Relaxed structures from a DFT study of an O vacancy near the interface of monoclinic HfO2(001) on amorphous SiO2

They can include metastable forms and reference structures, such as a clean host or a free molecule. Learned potentials proposed many of the starting structures, and made any amorphous part.

A periodic cell (Hf100O355Si78, charge +2), relaxed in HSE06:
533
Lattice="11.5873 11.5557 0 -11.3424 11.5557 0 0 0 26.6217" pbc="T T T"
O -1.036 1.793 0.033
O 2.856 8.598 0.073
O 7.891 8.77 0.099
O -3.557 8.892 0.128
O 3.421 11.296 0.068
O -0.847 13.384 0.113
O 0.639 15.61 0.051
O 1.172 18.224 0.14
O 2.923 20.082 0.135
O 1.12 6.726 0.174
O -5.039 15.571 0.227
O 6.25 15.686 0.3
O -1.83 5.287 0.53
O 0.579 9.31 0.499
O 2.898 13.828 0.509
O -1.666 16.862 0.506
O 0.644 20.843 0.51
O 7.499 11.779 0.587
O -3.913 11.924 0.631
O 5.415 6.958 0.749
Hf 5.608 11.36 0.689
O -6.01 7.021 0.763
Hf -5.742 11.445 0.795
Hf 3.502 6.749 0.928
Hf -1.468 9.034 0.993
Hf 3.682 18.304 0.979
Hf -1.404 20.551 0.963
Hf 0.583 2.219 1.217
Hf -3.742 4.476 1.237
Hf 0.912 13.777 1.222
Hf -3.482 16.04 1.227
Hf -9.104 10.122 1.435
Hf 9.146 12.308 1.372
Hf -2.186 12.353 1.424
Hf 4.831 14.714 1.383
Hf -6.427 14.821 1.425
Hf 2.389 10.076 1.545
Hf 0.109 5.592 1.562
Hf 0.248 17.117 1.587
O 3.649 4.837 1.698
Hf 6.787 7.94 1.672
Hf -4.614 7.965 1.677
O -10.08 11.991 1.675
O 1.314 11.854 1.777
O 8.411 14.225 1.777
O 3.742 16.425 1.764
O -5.52 9.738 1.91
O 5.84 9.687 1.881
O -2.953 14.268 1.855
O -0.817 7.354 2.01
O -0.745 18.897 1.974
O -1.335 10.693 2.406
O 10.12 10.69 2.358
O 5.584 12.991 2.363
O -5.768 13.056 2.383
O -3.589 17.706 2.446
O 0.867 3.756 2.485
O -3.719 6.159 2.457
O -8.161 8.423 2.548
O -7.531 11.064 2.474
O 1.037 15.329 2.545
O 3.274 8.34 2.554
O -0.704 1.743 2.679
O -2.831 8.658 2.724
O 8.591 8.661 2.704
O 3.869 10.954 2.744
O -0.511 13.289 2.741
O 1.722 6.226 2.767
O -5.005 15.579 2.797
O 6.43 15.568 2.82
O 1.844 17.853 2.761
O -7.894 14.322 3.027
O -1.133 5.12 3.22
O 3.664 14.399 3.234
O -1.02 16.666 3.225
O 1.382 21.339 3.177
O 1.248 9.722 3.265
O -3.184 12.111 3.288
O 8.235 12.095 3.253
O -5.579 7.588 3.485
O 5.872 7.553 3.486
Hf -11.141 11.55 3.626
Hf 2.626 4.569 3.651
Hf -1.962 6.968 3.72
Hf 4.831 9.337 3.738
Hf -6.617 9.351 3.685
Hf 0.351 11.549 3.664
Hf -4.153 13.844 3.716
Hf 7.254 13.841 3.685
Hf 2.751 16.173 3.689
Hf -1.843 18.527 3.704
Hf -7.373 12.612 3.969
Hf 4.094 12.597 4.031
Hf 1.776 7.909 4.125
Hf -2.79 10.293 4.112
Hf 8.652 10.289 4.091
Hf 1.911 19.51 4.098
Hf -0.627 3.37 4.162
Hf -5.144 5.684 4.179
Hf -0.464 14.904 4.17
Hf -5.018 17.242 4.188
O -9.397 12.302 4.357
O 2.067 12.333 4.409
O -2.615 3.025 4.496
O 4.325 5.312 4.45
O -4.802 10.026 4.452
O 6.65 10.013 4.45
O -2.456 14.587 4.53
O 4.45 16.948 4.466
O -0.1 19.137 4.522
O -0.226 7.536 4.565
O 1.304 3.634 5.046
O -0.914 10.555 5.048
O 10.552 10.573 5.001
O -5.486 12.873 5.015
O 5.988 12.868 5.028
O -3.241 5.931 5.11
O 3.647 8.234 5.144
O -7.809 8.26 5.13
O 1.445 15.198 5.102
O -3.12 17.494 5.111
O -7.112 10.744 5.229
O -0.296 1.467 5.287
O 4.377 10.713 5.33
O -0.174 13.024 5.337
O 2.076 6.063 5.384
O -2.496 8.385 5.368
O -4.715 15.327 5.369
O 6.729 15.335 5.378
O 2.19 17.653 5.379
O -2.372 19.945 5.357
O -7.75 13.665 5.786
O -0.966 4.381 5.938
O 1.372 8.959 5.901
O -3.185 11.307 5.92
O 8.283 11.294 5.902
O 3.726 13.588 5.901
O 1.489 20.569 5.853
O -5.503 6.592 6.04
O 5.954 6.586 6.033
O -0.83 15.95 5.952
Hf 1.605 1.74 6.246
Hf -2.991 4.056 6.35
Hf -0.6 8.618 6.346
Hf -5.185 10.968 6.265
Hf 6.28 10.957 6.291
Hf 1.726 13.291 6.294
Hf -0.474 20.176 6.324
Hf 3.925 6.348 6.366
Hf -2.842 15.613 6.358
Hf 4.054 17.918 6.362
Hf 3.108 9.647 6.743
Hf -8.354 9.664 6.712
Hf -1.43 11.977 6.719
Hf 10.027 11.979 6.697
Hf -6.025 14.309 6.699
Hf 5.439 14.308 6.72
Hf 0.779 5.068 6.779
Hf -3.761 7.352 6.792
Hf 0.911 16.627 6.787
Hf -3.637 18.906 6.793
O 2.139 11.437 7.033
O -9.298 11.469 7.014
O 4.384 4.536 7.134
O -4.743 9.131 7.085
O 6.721 9.121 7.092
O -2.356 13.797 7.137
O 9.101 13.794 7.121
O 4.488 16.091 7.127
O -0.139 6.853 7.231
O -0.012 18.424 7.215
O -0.582 10.274 7.638
O -5.134 12.61 7.635
O 6.331 12.599 7.648
O -0.458 21.836 7.607
O 1.651 3.348 7.668
O -7.462 7.969 7.739
O 1.78 14.91 7.708
O -2.893 5.652 7.759
O 4.002 7.944 7.751
O -2.762 17.212 7.766
O 0.107 1.285 7.917
O -6.682 10.529 7.872
O 4.788 10.511 7.918
O 0.234 12.843 7.947
O 2.451 5.903 8.02
O -2.103 8.186 8.028
O -4.318 15.18 7.984
O 7.149 15.176 7.986
O 2.579 17.476 8.019
O -1.983 19.747 8.019
O 2.012 9.294 8.498
O -2.508 11.64 8.514
O 8.953 11.634 8.494
O -7.094 13.968 8.48
O 4.411 13.992 8.535
O 2.123 20.856 8.456
O -0.306 4.702 8.596
O -0.175 16.271 8.608
O -4.794 7.039 8.667
O 6.669 7.03 8.665
Hf -5.793 8.811 8.919
Hf 5.669 8.802 8.937
Hf -10.371 11.116 8.854
Hf 1.094 11.11 8.876
Hf -3.423 13.432 8.905
Hf 8.036 13.423 8.9
Hf 3.329 4.204 8.963
Hf 3.449 15.767 8.971
Hf -1.23 6.506 9.069
Hf -1.106 18.071 9.066
Hf 4.825 12.15 9.283
Hf -6.639 12.153 9.265
Hf 0.155 2.889 9.359
Hf -4.362 5.208 9.438
Hf -2.085 9.829 9.358
Hf 9.378 9.832 9.351
Hf 0.285 14.454 9.378
Hf -4.236 16.761 9.441
Hf 2.614 19.118 9.439
Hf 2.492 7.547 9.455
O -8.632 11.803 9.648
O -4.074 9.537 9.718
O 7.393 9.532 9.721
O 2.83 11.818 9.654
O -1.827 2.429 9.864
O 0.531 7.089 9.919
O -1.701 14.003 9.871
O -6.241 16.434 9.856
O 5.221 16.453 9.855
O 0.655 18.665 9.907
O -0.206 10.136 10.193
O -4.758 12.407 10.238
O 6.713 12.4 10.244
O -0.084 21.699 10.176
O 2.016 3.183 10.277
O 2.148 14.742 10.302
O -2.495 5.366 10.381
O -7.036 7.745 10.367
O 4.432 7.736 10.379
O -2.369 16.933 10.392
O 0.473 0.994 10.53
O -6.329 10.24 10.481
O 5.14 10.227 10.502
O 0.591 12.551 10.544
O 7.463 14.847 10.526
O -3.998 14.853 10.528
O 2.842 5.598 10.624
O 2.958 17.166 10.623
O -1.768 7.907 10.729
O -1.644 19.471 10.723
O -7.025 13.199 11.03
O 2.114 8.818 11.1
O -2.495 10.95 11.129
O 8.973 10.956 11.121
O 4.443 13.172 11.061
O 2.235 20.401 11.075
O -0.214 3.865 11.239
O -0.084 15.434 11.253
O -4.743 6.123 11.511
Hf -9.016 12.774 11.509
Hf 2.444 12.767 11.527
O -4.62 17.678 11.518
Hf -2.248 3.624 11.589
Hf 4.716 5.915 11.626
Hf -4.403 10.463 11.593
Hf 7.065 10.462 11.596
Hf -2.117 15.195 11.597
Hf 4.834 17.486 11.62
Hf 0.116 8.237 11.712
Hf 0.239 19.809 11.7
Hf -0.706 11.531 11.828
Hf 10.76 11.541 11.823
Hf -5.214 13.761 11.788
Hf 6.251 13.757 11.79
Hf -7.612 9.478 11.875
Hf 3.858 9.457 11.894
Hf 1.544 4.595 12.025
Hf 1.683 16.157 12.035
O -8.45 11.147 12.326
O 3.019 11.129 12.321
Hf -3.056 7.04 12.407
O -3.946 8.767 12.372
O 7.533 8.767 12.376
Hf -2.925 18.599 12.415
O -6.326 15.422 12.49
O 5.129 15.414 12.48
O 1.465 6.847 12.559
O 1.589 18.441 12.562
O -0.453 9.827 12.692
O -0.323 21.398 12.692
O 2.544 2.897 12.828
O -1.703 13.207 12.786
O 9.751 13.203 12.795
O 2.667 14.451 12.845
O -4.137 12.233 12.861
O 7.323 12.225 12.872
O -7.46 7.724 12.979
O 4.003 7.686 12.985
O -3.724 14.629 13.033
O 7.733 14.624 13.038
O -2.123 4.946 13.088
O -6.023 10.524 13.07
O 5.455 10.505 13.073
O 0.821 12.197 13.145
O -1.986 16.504 13.117
O -0.978 7.064 13.184
O -10.658 12.22 13.153
O -0.851 18.632 13.174
O 3.286 5.369 13.271
O 3.414 16.963 13.262
Si -7.351 14.683 13.541
Si 4.124 14.662 13.54
O 0.46 4.765 13.646
Si 2.715 6.862 13.584
O -6.566 13.17 13.574
O 4.9 13.153 13.594
Si -3.091 13.26 13.634
Si 8.363 13.257 13.647
Si 2.841 18.455 13.581
O 0.601 16.345 13.654
Si -0.884 5.573 13.949
Si -0.743 17.152 13.958
Si -6.317 11.627 14.222
Si 5.15 11.602 14.227
O 1.596 9.801 14.254
O 1.718 21.404 14.277
O -3.384 6.95 14.383
O -3.233 18.534 14.401
Si -10.647 11.306 14.476
Si 0.824 11.263 14.457
O -0.689 11.004 15.028
O 3.91 11.041 15.05
O 4.034 15.087 15.049
O 2.29 7.384 15.053
O 10.779 11.032 15.07
O -7.551 11.105 15.081
O -7.454 15.054 15.067
O 2.425 18.985 15.054
O -3.136 13.233 15.256
O 8.3 13.23 15.269
O -5.204 11.818 15.362
O 6.244 11.794 15.386
Si 1.606 8.779 15.525
Si 1.739 20.376 15.539
O -1.053 5.369 15.552
O -2.513 9.113 15.625
O -0.873 16.986 15.572
O 8.961 9.147 15.662
O 1.626 11.929 15.717
O -9.844 11.983 15.735
Si -3.239 7.657 15.807
Si -3.095 19.235 15.829
O 0.062 8.64 15.954
Si -1.106 9.779 16.016
O 0.198 20.225 15.982
Si -0.973 21.36 16.057
Si -4.445 12.944 16.218
Si 6.996 12.927 16.24
Si 2.899 11.096 16.29
Si -8.571 11.152 16.313
O -5.327 14.302 16.425
O -4.702 7.827 16.451
O 6.789 7.817 16.488
O 6.103 14.277 16.46
Si -6.721 15.141 16.491
Si 4.708 15.121 16.502
O -8.999 9.617 16.68
O 2.464 9.565 16.662
O 4.776 5.162 16.783
O 4.844 16.692 16.83
O -2.436 6.868 17.001
O -2.275 18.462 17.022
Si -1.204 5.835 17.093
Si -1.043 17.433 17.117
O -1.163 10.38 17.497
O -7.767 14.524 17.549
O 3.617 14.483 17.492
O 0.157 6.56 17.582
O 10.321 10.382 17.557
O 3.543 11.839 17.556
O -7.952 11.885 17.604
O -6.908 7.691 17.687
O 4.602 7.684 17.74
O -4.141 12.325 17.679
O 7.323 12.299 17.693
O 0.302 18.169 17.651
Si -5.402 8.311 17.804
Si 6.126 8.252 17.878
O -5.173 9.902 17.861
Si 4.2 6.125 17.958
O 6.398 9.829 17.994
Si 4.311 17.691 17.99
O 2.618 5.986 18.129
O -1.434 4.685 18.264
O -1.295 16.271 18.266
O 2.739 17.551 18.266
Si 3.195 13.203 18.361
Si -8.206 13.26 18.424
Si -4.415 11.065 18.687
O 1.626 13.202 18.697
O 1.582 1.755 18.838
Si 1.209 6.388 18.785
Si 7.066 11.082 18.758
Si 1.32 17.975 18.881
Si -1.378 10.608 19.064
Si 10.115 10.659 19.116
O -4.835 7.733 19.223
O 4.942 5.584 19.287
O 6.678 7.567 19.262
O -2.981 10.665 19.329
O 5.127 17.216 19.297
O 8.526 10.761 19.416
O -0.63 11.965 19.497
O 10.939 11.981 19.534
O 1.36 7.747 19.623
Si -0.75 4.429 19.744
O -7.274 13.278 19.732
O 4.106 13.261 19.676
O 1.494 19.347 19.727
O 0.654 5.232 19.769
Si -0.646 15.959 19.751
Si 0.429 1.54 19.944
O -0.692 9.403 19.901
O -5.461 11.369 19.883
O 5.984 11.402 19.909
Si 0.52 13.029 19.867
O 0.702 16.857 19.868
O -0.249 14.428 19.997
O -0.534 21.026 19.991
O -0.409 2.89 20.089
Si 6.113 6.312 20.112
Si -5.327 6.47 20.098
O -4.073 5.52 20.388
O -4.04 16.833 20.413
Si 0.745 8.94 20.49
O 1.838 10.145 20.471
Si 0.891 20.555 20.567
O -9.581 10.191 20.655
Si -6.415 12.343 20.715
Si 4.951 12.354 20.697
O -1.673 4.907 20.987
O -1.621 16.312 21.002
O 1.318 12.573 21.223
O -10.125 12.622 21.342
O 5.431 6.697 21.545
O -6.031 6.859 21.518
O 5.952 13.316 21.51
Si -3.14 5.059 21.617
Si 2.207 11.255 21.604
O -7.575 11.581 21.621
O 3.813 11.566 21.579
O -5.407 13.192 21.62
Si -9.161 11.364 21.663
Si -3.076 16.464 21.654
O 0.534 8.502 22.041
O 5.339 15.783 22.022
O -6.191 15.615 22.07
O 0.733 20.202 22.149
O 7.864 15.188 22.187
Si 6.364 14.584 22.39
O -3.654 15.1 22.382
Si 4.986 5.577 22.62
Si -5.15 14.471 22.55
Si 5.131 17.284 22.594
O -3.113 17.694 22.739
O -3.191 6.22 22.776
O 1.699 10.621 23.034
O 3.489 5.713 23.135
O 3.638 17.4 23.139
O -9.57 10.795 23.336
Si 0.721 9.349 23.401
Si 0.852 20.96 23.535
O -5.508 5.871 23.896
O 6.176 14.026 23.91
O -5.392 17.229 23.921
Si -4.125 6.648 24.047
O -0.717 9.815 23.965
Si -4.029 18.06 24.04
O -0.51 21.619 23.98
O -5.519 13.931 24.055
O 1.524 4.674 24.234
O 6.95 8.048 24.299
O -4.425 8.211 24.306
O -1.237 12.254 24.345
O 9.817 12.343 24.323
O -7.943 12.723 24.25
O -0.557 3.08 24.359
O 8.216 10.218 24.434
O -0.134 14.531 24.418
O 1.813 16.205 24.358
O -3.226 10.439 24.519
Si 3.047 5.066 24.551
O 1.305 8.408 24.581
O 3.638 12.969 24.575
Si 3.319 16.703 24.575
O 1.428 19.991 24.642
O -0.645 17.043 24.734
O -0.832 5.572 24.768
Si -1.689 10.767 24.811
Si 9.644 10.799 24.8
Si -9.104 11.768 24.821
Si -6.873 13.786 24.922
Si 4.917 13.965 24.895
O 4.246 15.421 24.928
Si 0.187 4.364 25.009
O -7.594 15.212 24.998
O 0.862 1.035 25.114
Si -0.654 1.659 25.05
Si 0.437 15.898 25.064
Si -0.263 13.16 25.208
Si 7.18 9.307 25.297
Si -4.244 9.467 25.331
O -3.212 17.544 25.349
O -3.397 6.081 25.393
O 3.356 6.068 25.724
O 5.889 10.14 25.732
O 1.238 12.625 25.671
Si -1.654 17.773 25.749
Si -1.841 6.248 25.811
O -5.565 10.279 25.774
O 3.524 17.718 25.759
O -1.23 19.297 25.945
O -1.378 7.748 26.039
Si 2.873 12.634 25.963
O -8.689 11.002 26.126
Si 1.349 8.21 26.171
Si 1.421 19.715 26.235
O -1.528 10.774 26.435
O 9.868 10.76 26.399
O 5.305 13.352 26.366
O -6.651 13.291 26.484
O 0.53 4.004 26.592
